Relaxed surfaces of HgAs2 (Pna21)

Miller indices refer to the conventional cell with roughly a = 10.4 Å, b = 5.8 Å, c = 5.5 Å. A slab's termination, or an adsorbate's site, needn't be the most stable one. Unless it was free, the lattice is the bulk crystal's, which may come from another functional.

A (110) slab (24 As and 12 Hg atoms), relaxed in r2SCAN:
36
Lattice="5.5238 0 0 0 11.8469 0 0 0 29.0183" pbc="T T F"
As 4.714 9.843 8.027
As 1.545 4.059 8.121
Hg 2.676 1.798 8.268
As 3.644 5.372 8.284
Hg 3.002 7.866 8.599
As 3.742 11.61 9.325
As 0.84 9.043 9.702
As 0.725 3.619 10.395
As 4.494 5.324 10.56
Hg 0.166 1.059 10.667
As 1.894 10.916 10.804
Hg 0.015 7.688 11.797
Hg 2.698 4.14 12.08
As 4.601 0.785 13.243
As 1.836 6.538 13.342
As 3.566 8.278 13.502
Hg 2.732 10.752 13.518
As 3.545 2.759 14.15
As 0.783 0.072 14.868
Hg 5.494 3.926 15.5
As 0.804 6.4 15.516
As 4.598 8.14 15.676
As 1.839 2.046 15.776
Hg 5.46 10.538 16.938
Hg 2.777 6.99 17.221
As 4.656 3.762 18.214
Hg 2.928 1.772 18.351
As 1.732 9.354 18.458
As 3.487 11.059 18.624
As 3.602 5.634 19.316
As 0.98 3.068 19.693
Hg 0.24 6.812 20.419
Hg 5.438 1.033 20.75
As 0.882 9.305 20.735
As 4.307 10.619 20.897
As 1.952 4.835 20.991

A (110) slab (24 As and 12 Hg atoms), relaxed in r2SCAN:
36
Lattice="5.5238 0 0 0 11.8469 0 0 0 29.5739" pbc="T T F"
Hg 5.523 4.644 7.766
As 4.753 9.95 8.32
As 2.068 3.451 8.658
As 3.391 5.556 8.845
Hg 2.896 8.263 8.922
As 3.438 11.817 9.154
As 0.755 9.157 10.114
Hg 5.357 0.948 10.619
As 0.813 3.451 10.747
As 4.614 5.298 10.935
As 1.889 11.11 10.97
Hg 0.009 7.697 12.172
Hg 2.771 4.094 12.444
As 4.658 0.884 13.458
As 1.862 6.528 13.627
Hg 2.815 10.858 13.598
As 3.543 8.325 13.797
As 3.592 2.764 14.536
As 0.83 0.067 15.038
As 0.781 6.353 15.777
As 4.624 8.15 15.947
Hg 0.053 3.82 15.976
As 1.896 1.947 16.116
Hg 0.009 10.584 17.13
Hg 2.771 6.98 17.402
As 4.651 3.568 18.604
As 1.852 9.379 18.639
As 3.575 11.226 18.827
Hg 2.595 1.883 18.955
As 3.516 5.52 19.46
As 0.676 2.861 20.419
Hg 0.134 6.415 20.652
As 0.629 9.122 20.729
As 4.83 11.227 20.916
As 1.991 4.728 21.254
Hg 2.761 10.034 21.808

A (100) slab (16 As and 8 Hg atoms), relaxed in r2SCAN:
24
Lattice="5.5238 0 0 0 5.7911 0 0 0 32.8974" pbc="T T F"
As 3.401 3.157 7.153
Hg 5.237 4.941 7.622
As 4.567 1.568 8.555
As 1.958 4.28 8.823
As 0.837 2.508 10.002
Hg 2.809 0.768 10.36
Hg 0.096 3.68 12.212
As 3.626 5.41 12.554
As 4.674 1.441 13.737
As 1.903 4.404 13.995
As 0.852 0.424 15.191
Hg 2.831 2.166 15.485
Hg 0.069 5.061 17.412
As 3.614 3.32 17.706
As 4.665 1.508 18.902
As 1.912 4.337 19.161
As 0.864 2.514 20.343
Hg 2.858 0.784 20.686
Hg 0.047 3.664 22.537
As 3.599 5.404 22.895
As 4.72 1.384 24.075
As 1.805 4.463 24.342
Hg 2.476 2.046 25.276
As 0.639 0.262 25.745

A (111) slab (24 As and 12 Hg atoms), relaxed in r2SCAN with the first 12 atoms held:
36
Lattice="8.0031 0 0 3.8126 11.081 0 0 0 23.6879" pbc="T T F"
Hg 7.257 7.962 10.798
As 5.46 6.03 10.936
As 9.512 6.245 11.071
As 5.064 1.844 11.447
Hg 11.258 9.746 11.488
Hg 2.438 2.047 11.767
As 3.545 7.186 11.96
As 9.066 4.196 12.357
Hg 6.44 3.83 12.457
As 5.511 10.833 12.845
As 5.649 0.001 12.89
As 7.547 9.538 12.869
As 9.075 7.242 7.073
As 5.375 7.32 7.106
As 1.08 3.012 7.438
Hg 3.178 8.594 7.783
Hg 6.813 3.897 8.223
As 7.316 8.325 8.176
As 4.819 5.488 8.642
Hg 7.268 10.941 8.58
Hg 2 5.042 8.785
As 5.596 1.333 9.071
As 11.288 10.913 9.099
As 1.39 1.368 9.196
Hg 3.563 6.171 14.492
As 1.626 4.46 14.705
As 5.884 4.767 14.856
As 1.419 0.425 15.186
Hg 7.527 8.124 15.186
Hg 6.833 1.075 15.747
Hg 3.408 1.951 15.702
As 9.982 9.56 15.767
As 7.87 5.656 15.921
As 3.768 8.268 16.228
As 5.498 3.098 16.577
As 5.763 9.597 16.577

A (111) slab (24 As and 12 Hg atoms), relaxed in r2SCAN with the first 12 atoms held:
36
Lattice="8.0031 0 0 3.8126 11.081 0 0 0 23.6879" pbc="T T F"
Hg 7.257 7.962 10.798
As 5.46 6.03 10.936
As 9.512 6.245 11.071
As 5.064 1.844 11.447
Hg 11.258 9.746 11.488
Hg 2.438 2.047 11.767
As 3.545 7.186 11.96
As 9.066 4.196 12.357
Hg 6.44 3.83 12.457
As 5.511 10.833 12.845
As 5.649 0.001 12.89
As 7.547 9.538 12.869
As 9.042 7.266 7.049
As 5.411 7.34 7.121
As 1.08 3.021 7.406
Hg 3.173 8.581 7.722
Hg 6.819 3.917 8.189
As 7.323 8.38 8.197
As 4.827 5.495 8.642
Hg 7.247 11 8.554
Hg 1.969 5.063 8.766
As 5.607 1.346 9.069
As 11.284 10.91 9.09
As 1.367 1.39 9.186
Hg 3.569 6.161 14.494
As 1.598 4.469 14.709
As 5.864 4.745 14.857
As 1.389 0.429 15.183
Hg 7.503 8.12 15.163
Hg 3.376 1.955 15.71
Hg 6.777 1.027 15.752
As 7.844 5.659 15.921
As 9.934 9.531 15.881
As 3.758 8.266 16.238
As 5.476 3.081 16.581
As 5.75 9.602 16.564

A (010) slab (16 As and 8 Hg atoms), relaxed in r2SCAN:
24
Lattice="5.5238 0 0 0 10.3349 0 0 0 27.1123" pbc="T T F"
Hg 2.781 9.076 7.643
As 4.816 0.251 7.767
As 0.651 8.927 9.034
As 3.457 1.458 9.395
Hg 0.146 6.605 10.326
As 1.979 4.794 10.664
As 1.864 10.278 10.651
Hg 5.356 1.652 11.187
As 3.502 6.395 11.787
As 0.813 3.739 12.51
Hg 2.783 8.74 12.813
As 4.668 0.078 13.55
As 4.668 5.246 13.562
Hg 2.783 3.573 14.299
As 0.813 8.907 14.602
As 3.502 1.228 15.326
Hg 5.356 6.819 15.925
As 1.979 9.962 16.448
As 1.864 5.111 16.462
Hg 0.146 1.437 16.787
As 3.457 6.625 17.717
As 0.651 3.759 18.078
As 4.816 5.419 19.345
Hg 2.781 3.909 19.47
